Relaxed crystal structures

Cd2Sb2O7 (Imma), relaxed in r2SCAN+rVV10:
{"group": "Imma", "cell": {"a": 7.228, "b": 10.202, "c": 7.358}, "sites": [["Cd", "4a", 0, 0, 0], ["Cd", "4c", 0.25, 0.25, 0.25], ["Sb", "4b", 0, 0, 0.5], ["Sb", "4d", 0.25, 0.25, 0.75], ["O", "4e", 0, 0.25, 0.8476], ["O", "8h", 0, 0.0971, 0.2628], ["O", "16j", 0.2069, 0.1177, 0.5628]]}

Tl3SbO3 (P213), relaxed in r2SCAN+rVV10:
{"group": "P2_13", "cell": {"a": 8.531}, "sites": [["Sb", "4a", 0.2521, 0.2521, 0.2521], ["Tl", "4a", 0.022, 0.022, 0.022], ["Tl", "4a", 0.5207, 0.5207, 0.5207], ["Tl", "4a", 0.7576, 0.7576, 0.7576], ["O", "12b", 0.0262, 0.2858, 0.241]]}

TlSbO2 (C2/c), relaxed in r2SCAN+rVV10:
{"group": "C2/c", "cell": {"a": 7.326, "b": 10.268, "c": 5.414, "beta": 128.59}, "sites": [["Tl", "4e", 0, 0.6462, 0.25], ["Sb", "4e", 0, 0.0888, 0.25], ["O", "8f", 0.2154, 0.9796, 0.2247]]}

TlSbO3 (Fd-3m), relaxed in r2SCAN+rVV10:
{"group": "Fd-3m", "origin": 2, "cell": {"a": 10.574}, "sites": [["Tl", "16d", 0.5, 0.5, 0.5], ["Sb", "16c", 0, 0, 0], ["O", "48f", 0.3156, 0.125, 0.125]]}

Tl3SbO3 (P21/c), relaxed in r2SCAN+rVV10:
{"group": "P2_1/n", "cell": {"a": 5.654, "b": 12.686, "c": 8.475, "beta": 89.93}, "sites": [["Sb", "4e", 0.2282, 0.3798, 0.0072], ["Tl", "4e", 0.7469, 0.1573, -0.0086], ["Tl", "4e", 0.2312, 0.1119, 0.7658], ["Tl", "4e", 0.7407, 0.375, 0.7383], ["O", "4e", 0.0788, 0.282, 0.8602], ["O", "4e", 0.1173, 0.3079, 0.1979], ["O", "4e", 0.555, 0.3285, 0.003]]}

Tl3SbO4 (P2/c), relaxed in r2SCAN+rVV10:
{"group": "P2/c", "cell": {"a": 6.39, "b": 8.239, "c": 5.594, "beta": 99.69}, "sites": [["Sb", "2e", 0, 0.0983, 0.25], ["Tl", "2e", 0, 0.6398, 0.25], ["Tl", "2f", 0.5, 0.3919, 0.25], ["Tl", "2f", 0.5, 0.8855, 0.25], ["O", "4g", 0.153, 0.0873, 0.9569], ["O", "4g", 0.2136, 0.252, 0.3983]]}

Tl3SbO3 (P-3), relaxed in r2SCAN+rVV10:
{"group": "P-3", "cell": {"a": 6.606, "c": 8.168}, "sites": [["Sb", "2d", "2/3", "1/3", 0.026], ["O", "6g", 0.4117, 0.093, 0.1615], ["Tl", "6g", 0.6644, 0.9715, 0.3161]]}

Tl3SbO3 (P21/c), relaxed in r2SCAN+rVV10:
{"group": "P2_1/c", "cell": {"a": 10.796, "b": 5.774, "c": 10.329, "beta": 88.42}, "sites": [["Sb", "4e", 0.3474, 0.1622, 0.029], ["Tl", "4e", 0.1178, 0.741, -0.0072], ["Tl", "4e", 0.1116, 0.2601, 0.7568], ["Tl", "4e", 0.3967, 0.8474, 0.7161], ["O", "4e", 0.2632, 0.0404, 0.8784], ["O", "4e", 0.2537, -0.0409, 0.1497], ["O", "4e", 0.2458, 0.4313, 0.0746]]}

Tl3SbO3 (Pc), relaxed in r2SCAN+rVV10:
{"group": "Pn", "cell": {"a": 5.622, "b": 6.32, "c": 8.857, "beta": 89.88}, "sites": [["Sb", "2a", 0.2282, 0.2386, 0.0072], ["Tl", "2a", 0.7453, 0.7893, 0.9758], ["Tl", "2a", 0.2309, 0.7205, 0.7445], ["Tl", "2a", 0.7468, 0.2439, 0.7528], ["O", "2a", 0.0715, 0.0319, 0.8769], ["O", "2a", 0.1268, 0.114, 0.1996], ["O", "2a", 0.5543, 0.1302, 0.0018]]}

Tl3SbO3 (P-3m1), relaxed in r2SCAN+rVV10:
{"group": "P-3m1", "cell": {"a": 7.444, "c": 6.826}, "sites": [["Tl", "6i", 0.1785, 0.8215, 0.2302], ["Sb", "2d", "1/3", "2/3", 0.7432], ["O", "6i", 0.2006, 0.7994, 0.8833]]}
